Relaxed point defects in MgCs2Te2 (Ibam)

Each is one defect in a periodic cell, named by the atoms that it adds and removes. Nearby atoms may have rearranged, and its site needn't be the most stable one. Unless it was free, the lattice is the bulk crystal's, which may come from another functional.

Cs in place of one Te atom (Cs21Mg10Te19, charge +1), loosely relaxed in r2SCAN:
50
Lattice="-4.0405 7.72 10.9652 4.0405 7.72 -10.9652 -12.1216 7.72 -3.6551" pbc="T T T"
Mg -7.936 15.428 -13.04
Te -6.528 13.86 -11.074
Te -9.34 17.102 -11.129
Cs 1.077 9.662 -10.952
Mg -7.978 15.432 -9.263
Te -9.483 13.85 -7.452
Cs -10.516 17.87 -7.486
Cs -5.384 13.099 -7.366
Te -5.5 9.194 -7.277
Cs -1.339 9.88 -7.332
Cs -9.386 9.966 -7.293
Te -6.509 16.903 -7.34
Mg -3.986 7.615 -5.488
Mg -8.011 15.34 -5.53
Cs -1.557 5.108 -3.93
Te -5.488 6.07 -3.661
Te -6.624 13.734 -3.698
Te -9.384 17.075 -3.717
Te -2.383 9.034 -3.563
Cs -6.529 9.891 -3.636
Cs -2.601 13.07 -3.567
Cs -5.415 17.561 -3.641
Cs -9.348 20.87 -3.639
Cs -11.288 11.704 -2.941
Mg -8.168 15.273 -1.91
Mg -4.004 7.505 -1.763
Cs 0.268 7.232 -1.349
Te -9.669 13.759 -0.062
Te -5.445 9.137 0.037
Cs -5.511 13.086 -0.03
Te -1.631 13.798 0.038
Te -6.751 16.884 -0.042
Cs -10.743 17.664 -0.036
Cs -6.724 5.319 0.051
Cs -9.246 9.821 0.133
Te -2.739 5.812 0.152
Cs -1.609 10.15 0.184
Cs -13.543 13.269 0.232
Mg -8.163 15.33 1.789
Mg -4.065 7.58 1.945
Cs -2.643 13.241 3.633
Te -6.621 13.79 3.582
Te -2.604 9.238 3.734
Cs -10.714 13.09 3.682
Te -5.519 6.083 3.814
Cs -6.653 9.861 3.757
Te -14.578 13.974 3.833
Mg -4.038 7.685 5.641
Te -5.511 9.177 7.502
Mg -3.92 7.78 9.465

Cs in place of one Te atom (Cs21Mg10Te19, charge +3), loosely relaxed in r2SCAN:
50
Lattice="-4.0405 7.72 10.9652 4.0405 7.72 -10.9652 -12.1216 7.72 -3.6551" pbc="T T T"
Mg -8.36 14.929 -12.403
Cs 0.719 9.565 -10.993
Te -6.419 13.9 -10.932
Mg -8.01 15.464 -9.125
Te 2.672 9.31 -7.479
Cs -9.244 10.062 -7.534
Te -6.486 16.986 -7.366
Cs -10.728 17.764 -7.393
Te -5.528 9.249 -7.28
Cs -1.455 9.957 -7.303
Cs -5.349 13.16 -7.317
Te -9.589 13.964 -7.344
Mg -7.995 15.504 -5.552
Mg -4.037 7.675 -5.485
Cs -2.853 13.03 -3.781
Cs -11.038 14.137 -3.81
Te -9.368 17.237 -3.75
Cs -1.435 5.477 -3.714
Te -6.614 13.904 -3.701
Cs -5.4 17.757 -3.698
Te -5.535 6.181 -3.631
Te -2.481 9.178 -3.611
Cs -6.376 10.046 -3.612
Cs -9.3 20.916 -3.621
Cs -11.888 10.619 -3.513
Mg -8.087 15.47 -1.899
Mg -3.987 7.601 -1.782
Te -9.628 13.834 -0.173
Cs -10.707 17.72 -0.059
Te -2.618 5.859 0.048
Cs -1.413 10.005 0.006
Cs -5.573 13.111 -0.019
Te -1.41 13.894 -0.004
Te -6.844 17.04 0.018
Cs -6.64 5.432 0.067
Te -5.399 9.209 0.051
Cs -13.442 13.185 0.074
Cs -9.208 9.976 0.215
Mg -8.207 15.376 1.798
Mg -3.984 7.605 1.876
Te -2.472 9.23 3.626
Te -6.673 13.821 3.598
Cs -6.64 9.904 3.733
Cs -10.649 13.105 3.664
Te -14.427 13.946 3.678
Te -5.468 6.161 3.797
Cs -2.944 13.039 3.823
Mg -3.911 7.738 5.501
Te -5.3 9.367 7.516
Mg -4.251 7.258 8.796

Cs in place of one Te atom (Cs21Mg10Te19, charge -1), relaxed in r2SCAN:
50
Lattice="-4.0405 7.72 10.9652 4.0405 7.72 -10.9652 -12.1216 7.72 -3.6551" pbc="T T T"
Mg -7.872 16.006 -12.815
Cs 1.371 9.713 -11.059
Te -6.611 13.838 -10.763
Mg -8.18 15.3 -8.97
Te -5.494 9.144 -7.347
Cs -1.447 9.882 -7.292
Cs -5.382 13.097 -7.197
Te -6.628 16.865 -7.165
Te -9.613 13.726 -7.056
Cs -10.809 17.63 -7.113
Te 2.198 8.98 -6.972
Mg -4.056 7.531 -5.538
Mg -8.085 15.317 -5.336
Te -5.673 6.069 -3.757
Cs -10.218 11.711 -3.786
Cs -1.291 5.35 -3.732
Te -2.609 9.135 -3.695
Cs -6.686 9.792 -3.748
Cs -2.474 13.279 -3.618
Te -6.543 13.731 -3.567
Te -9.288 17.176 -3.566
Cs -5.33 17.649 -3.623
Cs -9.692 21.141 -3.624
Cs -11.978 14.974 -2.548
Mg -4.127 7.537 -1.941
Mg -8.02 15.331 -1.805
Te -2.871 5.771 -0.18
Cs -1.798 10.364 -0.22
Cs -6.853 5.306 -0.097
Te -5.552 9.169 -0.115
Cs -5.29 13.137 0.033
Te -9.585 13.748 -0.04
Te -1.359 14.016 -0.017
Te -6.549 16.839 0.047
Cs -10.512 17.822 0.039
Cs -9.375 9.827 0.358
Mg -4.108 7.515 1.666
Mg -8.078 15.267 1.821
Cs -13.323 17.592 3.14
Te -2.413 9.02 3.338
Te -14.69 13.746 3.445
Te -5.597 6.08 3.539
Cs -6.742 9.854 3.535
Cs -1.623 4.923 3.635
Cs -10.908 13.063 3.63
Cs -2.489 13.063 3.573
Te -6.595 13.708 3.624
Mg -4.008 7.617 5.33
Te -5.523 9.265 7.016
Mg -3.515 8.241 9.151

Cs in place of one Te atom (Cs21Mg10Te19, charge +2, atomic moments summing to 0.2 μB), relaxed in r2SCAN:
50
Lattice="-4.0405 7.72 10.9652 4.0405 7.72 -10.9652 -12.1216 7.72 -3.6551" pbc="T T T"
Mg -8.07 15.288 -12.826
Te -6.468 13.875 -11.074
Te -9.28 17.147 -11.149
Cs 1.009 9.72 -10.943
Mg -7.946 15.439 -9.249
Te -9.467 13.857 -7.489
Cs -10.473 17.892 -7.497
Cs -9.326 9.99 -7.373
Cs -5.352 13.105 -7.358
Te -5.494 9.196 -7.276
Cs -1.386 9.888 -7.326
Te -6.492 16.901 -7.331
Mg -3.994 7.614 -5.488
Mg -8.012 15.329 -5.536
Cs -1.645 5.097 -3.899
Te -6.623 13.73 -3.698
Te -9.403 17.057 -3.735
Te -5.482 6.07 -3.639
Te -2.4 9.056 -3.571
Cs -6.411 9.922 -3.623
Cs -2.698 13.046 -3.617
Cs -5.438 17.565 -3.64
Cs -9.293 20.812 -3.634
Cs -11.277 11.728 -2.87
Mg -8.171 15.272 -1.919
Mg -3.995 7.519 -1.753
Cs 0.193 7.272 -1.446
Te -9.655 13.755 -0.056
Te -6.74 16.878 -0.05
Cs -10.724 17.65 -0.056
Te -5.44 9.143 0.047
Cs -5.526 13.091 -0.024
Cs -6.682 5.315 0.069
Te -1.596 13.856 0.052
Te -2.698 5.845 0.162
Cs -9.18 9.859 0.226
Cs -1.646 10.163 0.191
Cs -13.505 13.294 0.211
Mg -8.159 15.339 1.792
Mg -4.056 7.592 1.951
Te -6.629 13.782 3.584
Te -2.607 9.256 3.742
Cs -6.669 9.861 3.742
Cs -10.674 13.07 3.684
Cs -2.743 13.203 3.673
Te -5.497 6.082 3.825
Te -14.528 13.985 3.825
Mg -4.027 7.691 5.624
Te -5.52 9.179 7.503
Mg -4.081 7.583 9.241

Mg in place of one Te atom (Cs20Mg11Te19, charge +2), relaxed in r2SCAN:
50
Lattice="-4.0405 7.72 10.9652 4.0405 7.72 -10.9652 -12.1216 7.72 -3.6551" pbc="T T T"
Mg -8.319 15.063 -12.48
Cs 1.085 9.944 -10.963
Te -6.463 13.9 -10.95
Mg -8.038 15.464 -9.122
Cs -9.318 10.032 -7.455
Te 2.637 9.323 -7.411
Te -9.578 13.921 -7.354
Te -5.517 9.3 -7.299
Cs -1.415 9.996 -7.298
Cs -5.379 13.195 -7.317
Te -6.561 17.01 -7.322
Mg -4.054 7.721 -5.472
Mg -8.062 15.463 -5.519
Cs -2.852 13.097 -3.794
Cs 1.352 9.992 -3.687
Cs -10.833 13.496 -3.694
Te -6.607 13.905 -3.681
Te -9.557 17.02 -3.693
Cs -5.424 17.738 -3.674
Cs -9.353 20.795 -3.651
Cs -1.41 5.52 -3.622
Te -5.565 6.202 -3.633
Te -2.543 9.268 -3.638
Mg -11.189 9.431 -3.644
Cs -6.532 10.051 -3.637
Mg -4.047 7.717 -1.801
Mg -8.083 15.454 -1.848
Cs -6.649 5.469 0.044
Te -2.583 6.124 0.021
Te -5.508 9.29 0.031
Cs -1.365 9.957 0
Cs -13.424 13.229 -0.033
Cs -5.486 13.179 0.003
Te -9.572 13.885 -0.039
Te -1.445 13.908 -0.011
Te -6.661 17.024 -0.005
Cs -10.719 17.703 -0.026
Cs -9.338 10.023 0.144
Mg -8.114 15.446 1.822
Mg -4.033 7.726 1.852
Te -2.507 9.294 3.645
Cs -10.667 13.168 3.646
Te -14.511 13.911 3.637
Te -5.504 6.192 3.724
Cs -6.708 9.966 3.694
Te -6.638 13.879 3.656
Cs -2.903 13.096 3.805
Mg -3.966 7.748 5.465
Te -5.401 9.341 7.416
Mg -4.245 7.353 8.825

Mg in place of one Te atom (Cs20Mg11Te19, charge -2, atomic moments summing to 0.3 μB), relaxed in r2SCAN:
50
Lattice="-4.0405 7.72 10.9652 4.0405 7.72 -10.9652 -12.1216 7.72 -3.6551" pbc="T T T"
Mg -7.961 15.613 -12.721
Te -6.679 13.768 -10.768
Mg -8.14 15.413 -9.032
Cs -9.402 9.961 -7.447
Te -5.47 9.276 -7.301
Cs -1.365 9.99 -7.297
Te -6.623 17.036 -7.252
Cs -5.422 13.189 -7.214
Te -9.585 13.882 -7.167
Cs -10.783 17.677 -7.193
Te 2.34 9.137 -7.11
Mg -4.001 7.681 -5.488
Mg -8.075 15.48 -5.406
Te -5.535 6.162 -3.693
Te -2.496 9.221 -3.666
Mg -10.548 9.498 -3.673
Cs -6.601 10.092 -3.677
Cs -9.604 21.103 -3.668
Cs -1.307 5.301 -3.624
Cs -2.599 13.165 -3.646
Cs -10.794 13.348 -3.59
Te -6.504 13.992 -3.593
Te -9.524 17.084 -3.573
Cs -5.408 17.753 -3.629
Mg -4.038 7.692 -1.87
Mg -8.047 15.481 -1.773
Cs -6.838 5.483 -0.101
Te -2.582 6.115 -0.067
Te -5.504 9.289 -0.057
Cs -2.526 2.15 -0.018
Cs -1.364 10.008 -0.023
Cs -5.303 13.224 0.008
Te -9.55 13.909 0.043
Te -1.455 13.863 -0.016
Te -6.54 17.013 0.046
Cs -10.774 17.67 0.026
Cs -9.43 9.955 0.096
Mg -4.053 7.675 1.743
Mg -8.035 15.434 1.848
Cs -1.361 5.274 3.52
Te -5.605 6.126 3.502
Cs -6.759 9.962 3.517
Te -2.539 9.207 3.551
Cs -2.597 13.149 3.646
Cs -10.872 13.248 3.669
Te -6.544 13.852 3.656
Mg -4.093 7.656 5.344
Te -2.637 6.033 7.082
Te -5.726 9.152 7.059
Mg -3.907 7.9 9.022

Mg in place of one Te atom (Cs20Mg11Te19, charge -4), relaxed in r2SCAN:
50
Lattice="-4.0405 7.72 10.9652 4.0405 7.72 -10.9652 -12.1216 7.72 -3.6551" pbc="T T T"
Mg -7.981 15.703 -12.944
Te -6.687 13.755 -10.744
Mg -8.17 15.419 -9.065
Cs -9.43 9.929 -7.366
Te -5.411 9.285 -7.277
Cs -1.416 10.026 -7.296
Te -6.666 17.068 -7.258
Cs -5.501 13.189 -7.189
Te -9.564 13.897 -7.153
Cs -10.754 17.678 -7.153
Te 2.264 9.128 -7.09
Mg -3.95 7.668 -5.469
Mg -8.097 15.505 -5.391
Te -5.463 6.138 -3.703
Mg -10.347 9.589 -3.681
Cs -6.465 10.177 -3.681
Cs -9.599 21.147 -3.66
Te -2.44 9.184 -3.644
Cs -2.603 13.141 -3.642
Cs -10.804 13.376 -3.588
Te -6.48 14.074 -3.589
Te -9.53 17.108 -3.552
Cs -5.491 17.782 -3.603
Cs -1.25 5.215 -3.549
Mg -4.03 7.685 -1.868
Mg -8.087 15.48 -1.768
Cs -6.869 5.523 -0.176
Te -2.637 6.092 -0.055
Te -5.515 9.278 -0.071
Cs -2.571 2.174 -0.017
Cs -9.509 9.943 0.023
Cs -1.338 9.913 -0.013
Cs -5.461 13.159 -0.013
Te -1.639 13.714 -0.003
Te -6.596 17.031 0.048
Cs -10.777 17.679 0.048
Te -9.575 13.928 0.081
Mg -4.081 7.677 1.738
Mg -8.03 15.424 1.868
Cs -1.347 5.232 3.48
Te -5.665 6.137 3.468
Cs -6.79 9.967 3.467
Te -2.563 9.179 3.572
Cs -2.556 13.129 3.685
Cs -10.923 13.317 3.741
Te -6.514 13.852 3.667
Mg -4.147 7.644 5.367
Te -5.83 9.144 7.01
Te -2.683 6.005 7.054
Mg -3.924 8 9.228

Mg in place of one Te atom (Cs20Mg11Te19, charge +1, atomic moments summing to 0.2 μB), relaxed in r2SCAN:
50
Lattice="-4.0405 7.72 10.9652 4.0405 7.72 -10.9652 -12.1216 7.72 -3.6551" pbc="T T T"
Mg -8.26 15.15 -12.847
Te -6.54 13.908 -11.065
Cs 1.171 9.891 -10.971
Mg -8.054 15.462 -9.223
Te 2.641 9.287 -7.495
Cs -9.376 10.034 -7.412
Cs -5.398 13.21 -7.359
Te -9.567 13.945 -7.381
Te -6.563 17.012 -7.38
Cs -10.748 17.715 -7.368
Te -5.524 9.305 -7.298
Cs -1.379 9.979 -7.295
Mg -4.054 7.725 -5.47
Mg -8.045 15.479 -5.543
Mg -10.793 9.568 -3.664
Cs -2.771 13.125 -3.707
Cs -10.861 13.564 -3.695
Te -6.561 13.963 -3.692
Te -9.511 17.055 -3.698
Cs -5.39 17.742 -3.675
Cs -1.392 5.474 -3.632
Te -5.581 6.212 -3.642
Te -2.537 9.251 -3.63
Cs -6.528 10.114 -3.639
Cs -9.355 20.83 -3.649
Mg -4.062 7.71 -1.802
Mg -8.063 15.472 -1.844
Cs -6.697 5.464 0.037
Te -2.623 6.101 0.026
Te -5.538 9.255 0.044
Cs -1.355 9.88 0.02
Cs -5.549 13.139 0.006
Cs -13.471 13.184 0.015
Te -1.712 13.677 -0.001
Te -9.594 13.925 -0.034
Te -6.635 17.025 0.01
Cs -10.74 17.72 -0.023
Cs -9.379 10.035 0.084
Mg -8.109 15.453 1.829
Mg -4.055 7.699 1.873
Cs -10.722 13.191 3.646
Te -2.541 9.25 3.691
Cs -6.692 9.958 3.73
Cs -2.81 13.129 3.71
Te -6.635 13.878 3.661
Te -5.523 6.175 3.751
Te -14.6 13.9 3.758
Mg -3.997 7.713 5.562
Te -5.405 9.289 7.488
Mg -4.209 7.422 9.191

Mg in place of one Te atom (Cs20Mg11Te19, charge -3, atomic moments summing to 0.1 μB), relaxed in r2SCAN:
50
Lattice="-4.0405 7.72 10.9652 4.0405 7.72 -10.9652 -12.1216 7.72 -3.6551" pbc="T T T"
Mg -7.962 15.585 -12.885
Te -6.673 13.75 -10.78
Mg -8.132 15.423 -9.072
Cs -9.447 9.952 -7.391
Te -5.458 9.284 -7.301
Cs -1.349 9.987 -7.296
Te -6.615 17.051 -7.27
Cs -5.445 13.191 -7.216
Te -9.568 13.912 -7.185
Cs -10.772 17.683 -7.2
Te 2.336 9.138 -7.134
Mg -4.001 7.686 -5.483
Mg -8.067 15.509 -5.414
Te -5.529 6.158 -3.699
Te -2.474 9.2 -3.661
Mg -10.444 9.601 -3.676
Cs -6.554 10.17 -3.673
Cs -9.595 21.158 -3.666
Cs -1.29 5.286 -3.603
Cs -2.599 13.157 -3.636
Cs -10.798 13.402 -3.6
Te -6.466 14.06 -3.602
Te -9.483 17.134 -3.573
Cs -5.393 17.771 -3.627
Mg -4.049 7.688 -1.869
Mg -8.038 15.502 -1.773
Cs -6.849 5.481 -0.108
Te -2.623 6.087 -0.065
Cs -2.481 2.119 -0.019
Te -5.521 9.263 -0.049
Cs -9.477 9.937 0.037
Cs -1.345 9.935 -0.014
Cs -5.385 13.181 -0.002
Te -1.596 13.688 -0.007
Te -9.553 13.938 0.047
Cs -10.792 17.679 0.027
Te -6.524 17.02 0.053
Mg -4.066 7.663 1.751
Mg -8.028 15.444 1.85
Cs -1.355 5.265 3.51
Te -5.618 6.121 3.516
Cs -6.751 9.955 3.516
Te -2.551 9.19 3.563
Cs -2.588 13.144 3.649
Cs -10.882 13.262 3.674
Te -6.546 13.853 3.663
Mg -4.094 7.646 5.377
Te -2.634 6.01 7.088
Te -5.734 9.149 7.067
Mg -3.907 7.873 9.183

Mg in place of one Cs atom (Cs19Mg11Te20, charge +1), relaxed in r2SCAN:
50
Lattice="-4.0405 7.72 10.9652 4.0405 7.72 -10.9652 -12.1216 7.72 -3.6551" pbc="T T T"
Mg -8.087 15.572 -12.702
Te -6.546 13.985 -10.97
Mg -8.037 15.438 -9.113
Cs -1.386 9.963 -7.351
Te -5.435 9.291 -7.301
Cs -5.366 13.164 -7.265
Te 2.534 9.27 -7.2
Te -6.648 16.882 -7.217
Te -9.676 13.667 -7.116
Mg -3.973 7.664 -5.492
Mg -8.244 15.459 -5.424
Mg -9.52 12.399 -4.586
Te -10.633 9.884 -3.854
Te -5.504 6.1 -3.677
Cs -6.617 9.724 -3.654
Te -7.116 13.513 -3.654
Cs -9.457 20.971 -3.672
Te -2.537 9.249 -3.641
Cs 1.321 10.051 -3.628
Cs -2.603 13.148 -3.606
Te -9.574 17.082 -3.632
Cs -5.484 17.676 -3.637
Cs -1.401 5.392 -3.536
Mg -4.049 7.683 -1.813
Mg -8.326 15.366 -1.792
Te -6.586 16.855 -0.097
Cs -2.715 2.325 -0.011
Cs -6.687 5.38 -0.005
Te -2.616 6.145 0.007
Te -5.588 9.257 -0.02
Cs -1.343 9.878 0
Cs -9.427 10.112 0.025
Cs -5.382 13.154 -0.017
Te -1.283 14.087 -0.016
Cs -10.733 17.748 -0.004
Te -9.695 13.905 0.102
Mg -4.106 7.692 1.801
Mg -8.07 15.395 1.83
Cs -13.292 17.512 3.345
Cs -1.329 5.48 3.486
Te -2.603 9.288 3.586
Cs -6.755 9.971 3.628
Cs -2.687 13.168 3.61
Te -6.534 13.853 3.637
Te -5.575 6.14 3.668
Cs -10.755 13.135 3.673
Te -14.65 13.97 3.653
Mg -4.074 7.729 5.43
Te -5.652 9.25 7.231
Mg -3.997 7.944 9.024
